Relaxed structures from a DFT study of the reaction O-Mo(NtBu)2(NMe2)* + H2S → O-Mo(NtBu)2(SH)* + HNMe2 (co-reactant's ligand exchange; following O-H* + Mo(NtBu)2(NMe2)2 → O-Mo(NtBu)2(NMe2)* + HNMe2; the grafted Mo is bonded to one O of the surface) on α-cristobalite SiO2(101) with 4.9 single silanols per nm²

They can include metastable forms and reference structures, such as a clean host or a free molecule. Learned potentials proposed many of the starting structures, and made any amorphous part.

A slab (C10H41MoN3O64SSi32), relaxed in r2SCAN+rVV10 with the first 40 atoms held:
152
Lattice="12.8567 0 0 -2.0524 12.6918 0 0 0 27.5" pbc="T T F"
H 7.08 2.814 6
H 3.353 5.987 6
H -0.375 9.16 6
H 8.755 12.333 6
H 1.73 0.184 6.474
H 10.859 3.357 6.474
H 7.132 6.53 6.474
H 3.405 9.703 6.474
O 5.86 1.102 7.332
O 2.133 4.275 7.332
O 11.262 7.448 7.332
O 7.535 10.621 7.332
Si 6.589 2.542 7.355
Si 2.862 5.715 7.355
Si -0.866 8.888 7.355
Si 8.264 12.061 7.355
Si 2.254 0.295 7.843
O 9.267 0.518 7.773
Si 11.383 3.467 7.843
O 5.539 3.691 7.773
Si 7.656 6.64 7.843
O 1.812 6.864 7.773
Si 3.929 9.813 7.843
O 10.941 10.037 7.773
O 0 2.816 7.898
O 9.129 5.989 7.898
O 5.402 9.162 7.898
O 1.675 12.335 7.898
Si 5.232 0.017 8.345
O 2.383 1.84 8.29
Si 1.505 3.19 8.345
O 11.512 5.013 8.29
Si 10.634 6.363 8.345
O 7.785 8.186 8.29
Si 6.907 9.536 8.345
O 4.058 11.358 8.29
O 7.806 2.577 8.414
O 4.078 5.75 8.414
O 0.351 8.923 8.414
O 9.481 12.096 8.414
Si 9.11 1.722 8.85
Si 10.776 11.238 8.847
O 10.407 2.681 8.862
Si 5.377 4.889 8.852
O 6.679 5.848 8.863
Si 1.65 8.065 8.855
O 2.954 9.019 8.863
O -0.775 12.19 8.866
O 5.236 0.663 9.829
O 1.519 3.844 9.814
O 10.667 7.009 9.822
O 6.919 10.161 9.833
O 5.196 4.286 10.34
O 10.533 10.662 10.336
O 8.967 1.148 10.354
O 1.462 7.489 10.353
O 0.103 2.156 11.243
O 9.188 5.354 11.22
O 1.764 11.669 11.214
Si 4.589 0.4 11.288
Si 0.867 3.587 11.259
Si 9.992 6.758 11.258
O 5.473 8.541 11.311
Si 6.264 9.952 11.291
O -0.171 4.777 11.603
O 8.977 7.967 11.598
O 5.284 11.183 11.625
O 3.573 1.598 11.675
Si 11.077 10.848 11.847
Si 9.439 1.384 11.884
Si 5.674 4.51 11.871
Si 1.937 7.695 11.89
O -0.321 10.191 11.985
O 7.15 3.904 12.13
O 3.404 7.07 12.131
O 10.901 0.763 12.195
O 9.558 2.954 12.242
O 5.796 6.083 12.201
O -1.643 12.408 12.241
O 2.049 9.254 12.281
Si 1.202 10.631 12.333
O 5.759 0.408 12.403
Si 12.468 1.111 12.386
O 2.038 3.629 12.364
Si 8.689 4.309 12.36
O 11.141 6.764 12.397
Si 4.95 7.445 12.392
O 7.452 9.967 12.4
Si -0.387 5.907 12.744
Si 8.767 9.093 12.737
O 8.374 0.63 12.831
Si 3.34 2.759 12.789
O 4.631 3.741 12.838
O 0.881 6.902 12.832
O 10.04 10.086 12.84
Si 5.057 12.302 12.781
O 1.317 11.353 13.75
O 8.913 5.003 13.823
O -0.115 1.766 13.853
O 5.138 8.01 13.9
H 0.818 1.791 14.128
O 2.916 2.172 14.231
H 9.822 4.961 14.153
O -0.735 5.196 14.172
H 6.042 8.174 14.194
O 8.456 8.382 14.178
O 4.852 11.644 14.241
H -0.319 4.345 14.349
H 8.738 7.465 14.282
H 8.237 11.945 14.464
H 3.492 1.584 14.801
H 5.658 11.513 14.768
H 6.672 1.454 15.059
H 5.529 2.804 15.143
H 2.821 8.13 15.104
H 8.092 10.29 15.473
Mo 1.464 11.68 15.639
C 6.14 2.122 15.736
S 7.806 11.589 15.689
N 4.286 0.559 15.975
H 4.711 9.519 16.029
H 1.353 7.863 16.067
C 2.437 7.976 16.112
H -0.6 9.735 16.213
H 10.763 10.686 16.179
H 0.062 0.419 16.326
H 6.875 2.716 16.284
N -0.338 11.82 16.336
N 2.229 10.348 16.438
H 2.869 7.053 16.507
H 1.634 1.211 16.573
C -1.096 10.614 16.626
C 5.281 1.317 16.717
C 1.043 0.327 16.806
H 4.646 12.39 16.879
C 2.821 9.163 17.005
C 4.344 9.324 17.036
H 3.869 2.932 17.053
H 4.806 8.406 17.408
C 6.165 0.383 17.539
C 4.514 2.275 17.639
H 4.63 10.149 17.689
H -1.217 10.472 17.709
H 0.885 0.284 17.892
H 6.894 0.959 18.113
H 5.216 2.892 18.205
H 3.508 12.483 18.23
H 3.896 1.713 18.342
H 1.184 8.863 18.396
C 2.269 8.974 18.421
H 2.701 8.079 18.873
H 2.517 9.835 19.045

A slab (C10H41MoN3O64SSi32), relaxed in r2SCAN+rVV10 with the first 40 atoms held:
152
Lattice="12.8567 0 0 -2.0524 12.6918 0 0 0 27.5" pbc="T T F"
H 7.08 2.814 6
H 3.353 5.987 6
H -0.375 9.16 6
H 8.755 12.333 6
H 1.73 0.184 6.474
H 10.859 3.357 6.474
H 7.132 6.53 6.474
H 3.405 9.703 6.474
O 5.86 1.102 7.332
O 2.133 4.275 7.332
O 11.262 7.448 7.332
O 7.535 10.621 7.332
Si 6.589 2.542 7.355
Si 2.862 5.715 7.355
Si -0.866 8.888 7.355
Si 8.264 12.061 7.355
Si 2.254 0.295 7.843
O 9.267 0.518 7.773
Si 11.383 3.467 7.843
O 5.539 3.691 7.773
Si 7.656 6.64 7.843
O 1.812 6.864 7.773
Si 3.929 9.813 7.843
O 10.941 10.037 7.773
O 0 2.816 7.898
O 9.129 5.989 7.898
O 5.402 9.162 7.898
O 1.675 12.335 7.898
Si 5.232 0.017 8.345
O 2.383 1.84 8.29
Si 1.505 3.19 8.345
O 11.512 5.013 8.29
Si 10.634 6.363 8.345
O 7.785 8.186 8.29
Si 6.907 9.536 8.345
O 4.058 11.358 8.29
O 7.806 2.577 8.414
O 4.078 5.75 8.414
O 0.351 8.923 8.414
O 9.481 12.096 8.414
Si 10.775 11.236 8.849
Si 9.109 1.721 8.851
O 10.408 2.679 8.863
Si 5.378 4.891 8.854
O 6.68 5.847 8.864
Si 1.651 8.065 8.853
O 2.954 9.019 8.864
O -0.776 12.189 8.866
O 5.241 0.665 9.828
O 1.518 3.834 9.82
O 10.665 7.003 9.824
O 6.935 10.169 9.827
O 10.528 10.652 10.333
O 8.954 1.149 10.355
O 5.189 4.313 10.353
O 1.462 7.49 10.351
O 9.208 5.332 11.225
O 1.754 11.657 11.177
Si 4.588 0.383 11.28
O 0.106 2.142 11.255
Si 0.87 3.572 11.267
Si 9.993 6.749 11.262
O 5.502 8.493 11.251
Si 6.279 9.915 11.274
O -0.162 4.766 11.617
O 8.971 7.95 11.602
O 5.254 11.115 11.606
O 3.578 1.578 11.687
Si 11.06 10.825 11.85
Si 9.423 1.365 11.89
Si 5.67 4.511 11.888
Si 1.938 7.696 11.886
O -0.327 10.178 11.981
O 7.147 3.906 12.124
O 3.41 7.082 12.128
O 10.89 0.755 12.182
O -1.656 12.386 12.241
O 9.534 2.929 12.274
O 5.786 6.075 12.271
O 2.053 9.257 12.279
Si 1.193 10.628 12.305
O 5.759 0.36 12.398
Si 12.457 1.089 12.385
O 2.043 3.61 12.371
Si 8.688 4.3 12.368
O 11.149 6.759 12.394
Si 4.957 7.455 12.377
O 7.445 9.942 12.394
Si -0.382 5.904 12.749
O 8.357 0.585 12.821
Si 3.344 2.741 12.798
O 4.635 3.721 12.846
O 0.888 6.901 12.831
Si 8.755 9.067 12.76
O 10.04 10.048 12.841
Si 5.061 12.246 12.751
O 1.336 11.372 13.71
O 8.899 5.005 13.827
O 5.142 8.131 13.848
O -0.138 1.731 13.862
H 0.791 1.752 14.147
O 2.925 2.156 14.244
H 9.799 4.955 14.179
O -0.723 5.206 14.184
H 6.053 8.23 14.16
O 8.419 8.326 14.17
O 4.981 11.567 14.227
H 8.69 7.404 14.252
H 4.474 10.754 14.325
H -0.299 4.364 14.377
H 10.548 0.154 14.761
H 3.5 1.568 14.803
H 6.714 1.339 15.045
H 5.589 2.707 15.15
H 2.891 7.993 15.125
H 6.92 11.815 15.229
Mo 1.46 11.638 15.61
C 6.196 2.009 15.73
H 10.763 10.718 15.813
S 8.097 12.113 15.813
H 1.304 7.831 15.903
H -0.627 9.73 15.888
N 4.301 0.495 15.979
C 2.379 7.89 16.082
H 6.948 2.582 16.276
H 4.75 9.272 16.276
N 2.26 10.281 16.343
N -0.343 11.78 16.29
H 0.1 0.43 16.36
C -1.15 10.57 16.35
H 2.705 6.956 16.546
C 5.336 1.208 16.714
H 1.677 1.118 16.806
H 4.655 12.237 16.818
C 1.045 0.235 16.88
C 2.713 9.077 16.994
H 3.97 2.852 17.107
C 4.225 9.154 17.225
H -1.386 10.306 17.389
C 6.21 0.235 17.5
C 4.61 2.167 17.667
H 4.577 8.233 17.695
H 0.812 0.048 17.936
H 4.476 9.995 17.872
H 6.973 0.782 18.058
H 5.338 2.754 18.23
H 0.901 8.889 18.17
H 3.552 12.349 18.201
C 1.979 8.948 18.332
H 3.992 1.608 18.372
H 2.303 8.046 18.854
H 2.187 9.812 18.966

A slab (C10H41MoN3O64SSi32), relaxed in r2SCAN+rVV10 with the first 40 atoms held:
152
Lattice="12.8567 0 0 -2.0524 12.6918 0 0 0 27.5" pbc="T T F"
H 7.08 2.814 6
H 3.353 5.987 6
H -0.375 9.16 6
H 8.755 12.333 6
H 1.73 0.184 6.474
H 10.859 3.357 6.474
H 7.132 6.53 6.474
H 3.405 9.703 6.474
O 5.86 1.102 7.332
O 2.133 4.275 7.332
O 11.262 7.448 7.332
O 7.535 10.621 7.332
Si 6.589 2.542 7.355
Si 2.862 5.715 7.355
Si -0.866 8.888 7.355
Si 8.264 12.061 7.355
Si 2.254 0.295 7.843
O 9.267 0.518 7.773
Si 11.383 3.467 7.843
O 5.539 3.691 7.773
Si 7.656 6.64 7.843
O 1.812 6.864 7.773
Si 3.929 9.813 7.843
O 10.941 10.037 7.773
O 0 2.816 7.898
O 9.129 5.989 7.898
O 5.402 9.162 7.898
O 1.675 12.335 7.898
Si 5.232 0.017 8.345
O 2.383 1.84 8.29
Si 1.505 3.19 8.345
O 11.512 5.013 8.29
Si 10.634 6.363 8.345
O 7.785 8.186 8.29
Si 6.907 9.536 8.345
O 4.058 11.358 8.29
O 7.806 2.577 8.414
O 4.078 5.75 8.414
O 0.351 8.923 8.414
O 9.481 12.096 8.414
Si 10.775 11.236 8.849
Si 9.109 1.721 8.851
O 10.407 2.679 8.863
Si 5.378 4.892 8.854
O 6.681 5.847 8.864
Si 1.65 8.065 8.853
O 2.954 9.019 8.864
O -0.776 12.189 8.866
O 5.239 0.66 9.831
O 1.519 3.835 9.819
O 10.665 7.002 9.825
O 6.938 10.171 9.825
O 10.525 10.653 10.333
O 8.956 1.148 10.355
O 5.189 4.322 10.356
O 1.461 7.492 10.352
O 0.103 2.14 11.246
O 9.208 5.331 11.229
O 5.503 8.489 11.241
O 1.751 11.657 11.192
Si 4.588 0.382 11.285
Si 0.868 3.57 11.265
Si 9.994 6.747 11.263
Si 6.278 9.912 11.268
O -0.166 4.762 11.614
O 8.973 7.949 11.602
O 5.248 11.109 11.599
O 3.582 1.581 11.688
Si 9.42 1.362 11.892
Si 5.668 4.517 11.892
Si 1.934 7.696 11.888
Si 11.056 10.826 11.85
O -0.333 10.176 11.982
O 7.144 3.911 12.127
O 3.409 7.087 12.128
O 10.889 0.754 12.186
O -1.659 12.386 12.243
O 9.528 2.926 12.277
O 5.783 6.081 12.285
O 2.045 9.256 12.286
Si 1.185 10.627 12.316
O 5.761 0.359 12.401
Si 12.457 1.093 12.382
O 2.04 3.606 12.37
Si 8.686 4.299 12.371
O 11.15 6.758 12.396
Si 4.955 7.462 12.375
O 7.441 9.94 12.392
Si -0.383 5.898 12.749
Si 5.059 12.236 12.748
O 8.355 0.576 12.817
Si 3.343 2.743 12.799
O 4.631 3.727 12.847
O 0.888 6.894 12.831
Si 8.751 9.066 12.757
O 10.032 10.053 12.842
O 1.315 11.363 13.726
O 8.899 5.003 13.83
O 5.141 8.161 13.838
O -0.131 1.742 13.854
H 0.798 1.759 14.138
O 2.927 2.158 14.245
H 9.797 4.947 14.185
O -0.722 5.196 14.182
H 6.05 8.231 14.16
O 8.412 8.328 14.168
O 4.97 11.537 14.215
H 8.692 7.409 14.257
H 4.596 10.65 14.26
H -0.316 4.342 14.361
H 8.497 12.655 14.631
H 3.507 1.571 14.803
H 6.737 1.319 15.039
H 5.614 2.689 15.126
H 2.841 8.034 15.121
H 6.852 11.908 15.321
Mo 1.436 11.654 15.623
C 6.216 1.996 15.715
S 8.045 12.267 15.834
H 1.257 7.847 15.896
H 10.71 10.802 15.91
N 4.308 0.5 15.974
H -0.698 9.788 15.995
C 2.332 7.908 16.077
H 0.104 0.529 16.344
H 6.968 2.572 16.259
H 4.694 9.3 16.291
N -0.364 11.846 16.302
N 2.196 10.291 16.382
C -1.194 10.657 16.431
H 2.664 6.967 16.521
H 1.701 1.204 16.736
C 5.35 1.207 16.703
H 4.641 12.215 16.81
C 1.054 0.337 16.855
C 2.66 9.079 17.011
H 4.005 2.869 17.093
C 4.172 9.162 17.239
C 6.216 0.228 17.491
H -1.412 10.443 17.486
C 4.637 2.178 17.655
H 4.531 8.236 17.693
H 0.835 0.197 17.922
H 4.419 9.993 17.899
H 6.992 0.767 18.038
H 5.372 2.758 18.215
H 0.854 8.854 18.19
H 3.554 12.358 18.202
C 1.931 8.919 18.349
H 4.011 1.628 18.361
H 2.265 8.009 18.851
H 2.136 9.772 18.998

A slab (C10H41MoN3O64SSi32), relaxed in r2SCAN+rVV10 with the first 40 atoms held:
152
Lattice="12.8567 0 0 -2.0524 12.6918 0 0 0 27.5" pbc="T T F"
H 7.08 2.814 6
H 3.353 5.987 6
H -0.375 9.16 6
H 8.755 12.333 6
H 1.73 0.184 6.474
H 10.859 3.357 6.474
H 7.132 6.53 6.474
H 3.405 9.703 6.474
O 5.86 1.102 7.332
O 2.133 4.275 7.332
O 11.262 7.448 7.332
O 7.535 10.621 7.332
Si 6.589 2.542 7.355
Si 2.862 5.715 7.355
Si -0.866 8.888 7.355
Si 8.264 12.061 7.355
Si 2.254 0.294 7.843
O 9.266 0.518 7.774
Si 11.383 3.467 7.843
O 5.539 3.691 7.774
Si 7.656 6.64 7.843
O 1.812 6.864 7.774
Si 3.929 9.813 7.843
O 10.942 10.037 7.774
O 0 2.816 7.898
O 9.129 5.989 7.898
O 5.402 9.162 7.898
O 1.675 12.335 7.898
Si 5.232 0.017 8.345
O 2.383 1.84 8.29
Si 1.505 3.19 8.345
O 11.512 5.013 8.29
Si 10.634 6.363 8.345
O 7.785 8.186 8.29
Si 6.907 9.536 8.345
O 4.058 11.358 8.29
O 7.806 2.577 8.414
O 4.078 5.75 8.414
O 0.351 8.923 8.414
O 9.48 12.096 8.414
Si 10.773 11.236 8.845
Si 9.107 1.719 8.853
O 10.408 2.676 8.864
Si 5.38 4.893 8.853
O 6.681 5.849 8.864
Si 1.651 8.067 8.854
O 2.955 9.019 8.864
O -0.776 12.188 8.867
O 5.254 0.654 9.832
O 1.496 3.824 9.829
O 10.67 7.014 9.816
O 6.95 10.175 9.822
O 10.515 10.632 10.318
O 8.931 1.143 10.352
O 5.206 4.326 10.358
O 1.47 7.509 10.363
O 9.267 5.302 11.221
O 5.521 8.487 11.23
O 1.769 11.657 11.205
Si 4.618 0.374 11.291
O 0.126 2.147 11.316
Si 0.883 3.579 11.301
Si 10.016 6.737 11.256
Si 6.296 9.911 11.265
O 8.967 7.913 11.604
O 5.267 11.102 11.604
O 3.614 1.578 11.687
O -0.13 4.778 11.684
Si 11.068 10.801 11.825
Si 9.429 1.331 11.883
Si 5.712 4.524 11.885
Si 1.958 7.717 11.894
O -0.319 10.147 11.931
O 10.897 0.702 12.11
O 7.189 3.923 12.117
O 3.431 7.097 12.129
O -1.638 12.359 12.214
O 9.557 2.893 12.276
O 5.809 6.087 12.286
O 2.069 9.274 12.309
Si 1.179 10.629 12.315
O 5.785 0.353 12.411
Si 12.447 1.048 12.389
O 2.096 3.62 12.368
Si 8.739 4.278 12.367
O 11.177 6.78 12.376
Si 4.979 7.466 12.369
O 7.46 9.924 12.388
Si 8.767 9.044 12.747
O 8.37 0.561 12.829
Si 3.396 2.751 12.78
O 4.685 3.729 12.848
Si -0.361 5.941 12.793
O 10.057 10.021 12.826
Si 5.077 12.216 12.768
O 0.929 6.921 12.858
O 1.227 11.373 13.729
O 8.962 4.981 13.825
O 5.161 8.166 13.833
O -0.209 1.608 13.9
H 0.705 1.631 14.215
O 3.012 2.181 14.247
H 9.859 4.921 14.183
H 6.067 8.209 14.17
O 8.434 8.329 14.173
H 4.737 10.558 14.219
O 4.951 11.498 14.216
O -0.732 5.343 14.251
H 8.744 7.422 14.284
H 3.6 1.597 14.806
H -0.004 5.029 14.82
H 6.678 1.309 15.075
H 2.53 5.655 15.079
H 2.409 3.725 15.333
H 5.639 2.712 15.382
H -1.297 10.486 15.442
H 10.333 11.749 15.526
Mo 1.185 11.795 15.604
H 0.734 7.985 15.743
H 3.233 8.436 15.69
C 6.227 1.922 15.854
N 4.268 0.492 15.997
S 1.973 4.831 15.985
C -1.635 11.345 16.026
N -0.603 12.369 16.095
H 0.109 1.25 16.449
H 7.029 2.391 16.427
N 1.612 10.382 16.511
H 4.586 12.023 16.648
C 5.356 1.062 16.777
H 1.812 1.599 16.839
C 0.735 8.162 16.821
C 3.212 8.597 16.77
C 1.036 0.836 16.863
H 4.004 9.304 17.026
H 10.934 10.995 17.026
H -0.239 8.56 17.108
C 1.849 9.144 17.205
H 0.882 7.208 17.332
H 3.416 7.646 17.267
H 4.109 2.732 17.406
C 4.138 12.648 17.419
H 0.844 0.565 17.91
C 4.718 1.945 17.858
H 6.986 0.395 18.025
H 3.511 12.026 18.06
H 4.085 1.345 18.515
H 5.497 2.42 18.458
C 1.828 9.4 18.714
H 0.869 9.827 19.013
H 2.621 10.093 18.997
H 1.977 8.463 19.254

A slab (C10H39MoN3O64Si32), relaxed in r2SCAN+rVV10 with the first 40 atoms held:
149
Lattice="12.8567 0 0 -2.0524 12.6918 0 0 0 27.5" pbc="T T F"
H 7.08 2.814 6
H 3.353 5.987 6
H -0.375 9.16 6
H 8.755 12.333 6
H 1.73 0.184 6.474
H 10.859 3.357 6.474
H 7.132 6.53 6.474
H 3.405 9.703 6.474
O 5.86 1.102 7.332
O 2.133 4.275 7.332
O 11.262 7.448 7.332
O 7.535 10.621 7.332
Si 6.589 2.542 7.355
Si 2.862 5.715 7.355
Si -0.866 8.888 7.355
Si 8.264 12.061 7.355
Si 2.254 0.294 7.843
O 9.266 0.518 7.774
Si 11.383 3.467 7.843
O 5.539 3.691 7.774
Si 7.656 6.64 7.843
O 1.812 6.864 7.774
Si 3.929 9.813 7.843
O 10.942 10.037 7.774
O 0 2.816 7.898
O 9.129 5.989 7.898
O 5.402 9.162 7.898
O 1.675 12.335 7.898
Si 5.232 0.017 8.345
O 2.383 1.84 8.29
Si 1.505 3.19 8.345
O 11.512 5.013 8.29
Si 10.634 6.363 8.345
O 7.785 8.186 8.29
Si 6.907 9.536 8.345
O 4.058 11.358 8.29
O 7.806 2.577 8.414
O 4.078 5.75 8.414
O 0.351 8.923 8.414
O 9.48 12.096 8.414
Si 10.775 11.238 8.849
Si 9.108 1.72 8.854
O 10.408 2.678 8.863
Si 5.377 4.891 8.855
O 6.68 5.847 8.864
Si 1.65 8.065 8.853
O 2.954 9.018 8.864
O -0.775 12.188 8.866
O 5.242 0.66 9.83
O 1.524 3.84 9.816
O 10.671 7.002 9.824
O 6.934 10.167 9.828
O 10.525 10.66 10.335
O 8.948 1.151 10.358
O 5.19 4.32 10.357
O 1.455 7.49 10.351
O 0.124 2.126 11.233
O 9.214 5.321 11.218
O 1.769 11.649 11.192
Si 4.602 0.377 11.288
Si 0.876 3.562 11.26
Si 9.999 6.737 11.259
O 5.5 8.489 11.251
Si 6.28 9.911 11.276
O -0.166 4.746 11.613
O 8.976 7.935 11.602
O 5.261 11.11 11.62
O 3.586 1.569 11.693
Si 9.425 1.359 11.894
Si 5.67 4.513 11.892
Si 1.931 7.686 11.887
Si 11.061 10.829 11.851
O -0.328 10.178 11.973
O 7.148 3.911 12.128
O 3.405 7.075 12.12
O 10.898 0.756 12.159
O 9.534 2.925 12.281
O 5.782 6.077 12.286
O 2.043 9.245 12.292
Si 1.191 10.621 12.311
O -1.655 12.384 12.263
O 5.774 0.363 12.401
Si 12.458 1.093 12.378
O 2.048 3.605 12.364
Si 8.691 4.296 12.366
O 11.152 6.744 12.395
Si 4.948 7.455 12.377
O 7.449 9.924 12.394
Si -0.382 5.882 12.747
O 8.365 0.582 12.829
Si 3.347 2.737 12.796
O 4.637 3.718 12.849
O 0.887 6.88 12.83
Si 8.762 9.055 12.752
O 10.041 10.044 12.84
Si 5.071 12.24 12.77
O 1.318 11.36 13.722
O -0.131 1.772 13.838
O 8.907 5.01 13.821
O 5.116 8.142 13.847
H 0.8 1.791 14.117
O 2.917 2.158 14.242
H 9.812 4.969 14.162
O -0.718 5.174 14.178
H 8.69 7.394 14.246
H 6.022 8.244 14.167
O 8.446 8.325 14.175
O 4.967 11.557 14.238
H -0.347 4.297 14.326
H 4.543 10.694 14.291
H 3.477 1.557 14.802
H 6.619 1.344 15.074
H 2.778 8.014 15.109
H 5.504 2.715 15.229
Mo 1.368 11.631 15.621
C 6.114 2 15.783
H 10.636 10.786 15.763
H 1.183 7.815 15.858
H -0.789 9.765 15.926
N 4.233 0.471 16.007
C 2.254 7.878 16.056
H 0.012 0.505 16.249
N -0.457 11.822 16.243
H 6.873 2.558 16.335
H 4.6 9.283 16.302
C -1.298 10.639 16.336
N 2.098 10.256 16.389
H 2.583 6.934 16.496
H 1.598 1.18 16.674
C 0.95 0.313 16.782
C 5.261 1.177 16.755
H 4.597 12.218 16.824
C 2.566 9.04 17.006
H 3.884 2.803 17.181
C 4.075 9.132 17.246
H -1.569 10.429 17.379
C 6.141 0.193 17.521
C 4.532 2.114 17.727
H 4.438 8.204 17.693
H 0.714 0.175 17.845
H 4.312 9.959 17.914
H 6.891 0.734 18.102
H 0.752 8.787 18.169
H 3.483 12.283 18.202
H 5.258 2.699 18.296
C 1.828 8.86 18.337
H 3.921 1.539 18.426
H 2.167 7.947 18.832
H 2.02 9.707 18.996

A slab (C8H34MoN2O64SSi32), relaxed in r2SCAN+rVV10 with the first 40 atoms held:
142
Lattice="12.8567 0 0 -2.0524 12.6918 0 0 0 27.5" pbc="T T F"
H 7.08 2.814 6
H 3.353 5.987 6
H -0.375 9.16 6
H 8.755 12.333 6
H 1.73 0.184 6.474
H 10.859 3.357 6.474
H 7.132 6.53 6.474
H 3.405 9.703 6.474
O 5.86 1.102 7.332
O 2.133 4.275 7.332
O 11.262 7.448 7.332
O 7.535 10.621 7.332
Si 6.589 2.542 7.355
Si 2.862 5.715 7.355
Si -0.866 8.888 7.355
Si 8.264 12.061 7.355
Si 2.254 0.295 7.843
O 9.267 0.518 7.773
Si 11.383 3.467 7.843
O 5.539 3.691 7.773
Si 7.656 6.64 7.843
O 1.812 6.864 7.773
Si 3.929 9.813 7.843
O 10.941 10.037 7.773
O 0 2.816 7.898
O 9.129 5.989 7.898
O 5.402 9.162 7.898
O 1.675 12.335 7.898
Si 5.232 0.017 8.345
O 2.383 1.84 8.29
Si 1.505 3.19 8.345
O 11.512 5.013 8.29
Si 10.634 6.363 8.345
O 7.785 8.186 8.29
Si 6.907 9.536 8.345
O 4.058 11.358 8.29
O 7.806 2.577 8.414
O 4.078 5.75 8.414
O 0.351 8.923 8.414
O 9.481 12.096 8.414
Si 10.775 11.238 8.848
Si 9.107 1.72 8.853
O 10.408 2.677 8.863
Si 5.378 4.891 8.852
O 6.68 5.848 8.864
Si 1.651 8.064 8.851
O 2.952 9.02 8.864
O -0.774 12.188 8.866
O 5.245 0.654 9.832
O 1.524 3.829 9.822
O 10.676 7.006 9.822
O 6.92 10.182 9.824
O 5.193 4.312 10.349
O 1.464 7.476 10.345
O 10.531 10.659 10.336
O 8.94 1.15 10.356
O 0.128 2.115 11.244
O 9.237 5.309 11.209
O 5.498 8.493 11.228
O 1.763 11.663 11.217
Si 4.605 0.388 11.292
Si 0.879 3.551 11.269
Si 10.009 6.731 11.258
Si 6.274 9.916 11.275
O -0.162 4.736 11.624
O 8.975 7.92 11.601
O 3.595 1.588 11.681
O 5.252 11.101 11.661
Si 9.425 1.351 11.89
Si 5.689 4.514 11.878
Si 1.945 7.674 11.879
Si 11.063 10.82 11.854
O -0.325 10.17 11.98
O 10.896 0.736 12.137
O 7.164 3.906 12.107
O 3.421 7.069 12.12
O 9.547 2.915 12.28
O 5.807 6.08 12.254
O 2.053 9.236 12.266
Si 1.197 10.606 12.31
O -1.656 12.373 12.276
O 5.775 0.38 12.407
Si 12.451 1.08 12.382
O 2.051 3.595 12.377
Si 8.707 4.288 12.358
O 11.164 6.747 12.392
Si 4.967 7.453 12.358
O 7.453 9.921 12.383
Si 8.758 9.044 12.746
O 8.367 0.58 12.833
Si 3.368 2.751 12.792
O 4.655 3.733 12.843
Si -0.373 5.881 12.751
O 0.901 6.873 12.824
O 10.044 10.025 12.834
Si 5.063 12.25 12.794
O 1.345 11.315 13.741
O -0.166 1.759 13.845
O 8.914 5.008 13.81
O 5.166 8.137 13.824
H 6.079 8.208 14.133
H 0.739 1.712 14.186
O 2.974 2.155 14.244
H 9.811 4.953 14.169
O -0.714 5.19 14.188
O 8.42 8.319 14.166
H 8.697 7.399 14.259
O 4.92 11.608 14.278
H -0.324 4.327 14.363
H 4.586 10.707 14.355
H 3.618 1.718 14.829
H 2.952 7.54 15.041
H 10.354 11.639 15.112
H 11.234 9.287 15.21
Mo 1.463 11.275 15.643
H 1.317 7.482 15.727
C 2.382 7.492 15.969
N 2.401 9.899 16.147
H 5.739 0.168 16.209
H 4.795 8.768 16.241
C 10.352 11.688 16.201
C 11.207 9.331 16.3
N -0.147 11.222 16.275
H 12.575 0.031 16.502
H 2.632 6.56 16.48
S 4.499 0.511 16.616
H 10.227 8.983 16.631
H 9.369 11.375 16.559
H -0.886 8.663 16.698
C -1.422 10.77 16.78
C 2.723 8.686 16.864
C 4.225 8.721 17.168
H 4.515 7.817 17.709
H 4.469 9.59 17.781
H 0.857 8.585 17.963
C 1.926 8.63 18.169
C -1.412 10.848 18.308
H -1.227 11.872 18.634
H 2.205 7.741 18.739
H -0.634 10.207 18.722
H 10.479 10.527 18.701
H 2.127 9.513 18.777
